Relaxed structures: Im-3m Fe(110) on Pm-3m VTc(110)

9 cells of Fe(110) on 4 of VTc(110), with [1-11] along [1-12]; the film is strained by −0.8% and −0.8% in the plane and +0.9% along its normal. The learned potential PET-MAD placed the film on the substrate, for up to three pairs of terminations. DFT then relaxed up to 6 Å on each side of the interface, with the rest of the substrate held and the rest of the film rigid, and the same atoms of each slab alone.

The interface (Fe54Tc24V24), relaxed in r2SCAN+rVV10:
102
Lattice="6.0062 4.247 0 -6.0062 4.247 0 0 0 35.84" pbc="T T F"
V -2.996 2.121 6.508
V 0.007 2.121 6.508
Tc -4.497 4.243 6.536
Tc -1.494 4.243 6.536
Tc 1.51 4.243 6.536
Tc 4.513 4.243 6.536
V -2.996 6.368 6.508
V 0.007 6.368 6.508
V -6.004 4.245 8.538
V -3.001 4.245 8.538
V 0.003 4.245 8.538
V 3.006 4.245 8.538
Tc -1.501 2.121 8.561
Tc 1.502 2.121 8.561
Tc -1.501 6.368 8.561
Tc 1.502 6.368 8.561
V -0.001 2.123 10.659
V 3.002 2.123 10.659
Tc -4.504 4.246 10.652
Tc -1.501 4.246 10.652
Tc 1.502 4.246 10.652
Tc 4.505 4.246 10.652
V -0.001 6.37 10.659
V 3.002 6.37 10.659
Tc -1.501 2.119 12.769
Tc 1.5 2.121 12.764
V -3.004 4.246 12.769
V -0.001 4.246 12.766
V 3.002 4.245 12.769
V 6.005 4.246 12.769
Tc -1.502 6.37 12.764
Tc 1.5 6.372 12.769
V -0.004 2.137 14.882
Tc -1.513 4.247 14.861
Tc 1.51 4.243 14.861
Tc 4.512 4.237 14.875
Tc -4.515 4.253 14.875
V -3.004 6.369 14.877
V 0.001 6.354 14.882
V 3.002 6.369 14.887
Tc -1.471 2.154 16.977
Tc 1.511 2.17 16.995
V -0.001 4.245 16.979
V 3.09 4.231 16.989
V 6.005 4.245 16.97
V -3.093 4.258 16.989
Tc -1.514 6.319 16.995
Tc 1.467 6.335 16.978
Fe -3.004 6.366 19.125
Fe 0.253 2.975 19.182
Fe 4.973 3.568 19.18
Fe -2.172 4.018 19.152
Fe 2.169 4.467 19.152
Fe -4.975 4.917 19.18
Fe -0.256 5.51 19.182
Fe -1.775 1.553 19.264
Fe 1.773 6.932 19.265
Fe -0.331 1.164 21.243
Fe 1.661 2.579 21.205
Fe -0.998 3.533 21.237
Fe 3.65 4.001 21.225
Fe -3.653 4.484 21.225
Fe 0.995 4.952 21.237
Fe -1.663 5.905 21.205
Fe 0.329 7.32 21.244
Fe 3.002 6.366 21.274
Fe -3.004 6.366 23.241
Fe -1.668 1.643 23.258
Fe 0.335 3.059 23.251
Fe 5 3.535 23.253
Fe -2.333 4.012 23.255
Fe 2.33 4.473 23.255
Fe -5.003 4.949 23.253
Fe -0.338 5.425 23.251
Fe 1.665 6.842 23.258
Fe -0.335 1.175 25.274
Fe 1.667 2.591 25.274
Fe -1.003 3.535 25.274
Fe 3.669 4.006 25.274
Fe -3.672 4.478 25.274
Fe 0.999 4.95 25.274
Fe -1.67 5.894 25.274
Fe 3.002 6.366 25.274
Fe 0.332 7.31 25.274
Fe -1.67 1.647 27.311
Fe 0.332 3.063 27.311
Fe -2.337 4.006 27.311
Fe 2.334 4.478 27.311
Fe -5.007 4.95 27.311
Fe -0.335 5.422 27.311
Fe -3.005 6.366 27.311
Fe 1.667 6.838 27.311
Fe -1.002 7.782 27.311
Fe -0.335 1.175 29.349
Fe 1.667 2.591 29.349
Fe -1.003 3.535 29.349
Fe 3.669 4.006 29.349
Fe -3.672 4.478 29.349
Fe 0.999 4.95 29.349
Fe -1.67 5.894 29.349
Fe 3.002 6.366 29.349
Fe 0.332 7.31 29.349

The strained slab of Im-3m Fe(110) alone (Fe54), relaxed in r2SCAN+rVV10:
54
Lattice="6.0062 4.247 0 -6.0062 4.247 0 0 0 24" pbc="T T F"
Fe -1.668 1.65 6.93
Fe 0.334 3.065 6.93
Fe -2.336 4.009 6.93
Fe 2.336 4.481 6.93
Fe -5.005 4.953 6.93
Fe -0.334 5.425 6.93
Fe -3.003 6.369 6.93
Fe 1.668 6.84 6.93
Fe -1.001 7.784 6.93
Fe -0.334 1.178 8.953
Fe 1.668 2.594 8.953
Fe -1.001 3.537 8.953
Fe 3.67 4.009 8.953
Fe -3.671 4.481 8.953
Fe 1.001 4.953 8.953
Fe -1.669 5.897 8.953
Fe 3.003 6.369 8.953
Fe 0.334 7.312 8.953
Fe -1.669 1.65 10.984
Fe 0.334 3.066 10.984
Fe -2.336 4.009 10.984
Fe 2.336 4.481 10.984
Fe -5.005 4.953 10.984
Fe -0.334 5.425 10.984
Fe -3.003 6.369 10.984
Fe 1.668 6.841 10.984
Fe -1.001 7.785 10.984
Fe -0.334 1.178 13.019
Fe 1.668 2.594 13.019
Fe -1.001 3.537 13.019
Fe 3.67 4.009 13.019
Fe -3.671 4.481 13.019
Fe 1.001 4.953 13.019
Fe -1.669 5.897 13.019
Fe 3.003 6.369 13.019
Fe 0.334 7.313 13.019
Fe -1.669 1.65 15.056
Fe 0.334 3.066 15.056
Fe -2.336 4.009 15.056
Fe 2.336 4.481 15.056
Fe -5.005 4.953 15.056
Fe -0.334 5.425 15.056
Fe -3.003 6.369 15.056
Fe 1.668 6.841 15.056
Fe -1.001 7.785 15.056
Fe -0.334 1.178 17.093
Fe 1.668 2.594 17.093
Fe -1.001 3.537 17.093
Fe 3.67 4.009 17.093
Fe -3.671 4.481 17.093
Fe 1.001 4.953 17.093
Fe -1.669 5.897 17.093
Fe 3.003 6.369 17.093
Fe 0.334 7.313 17.093
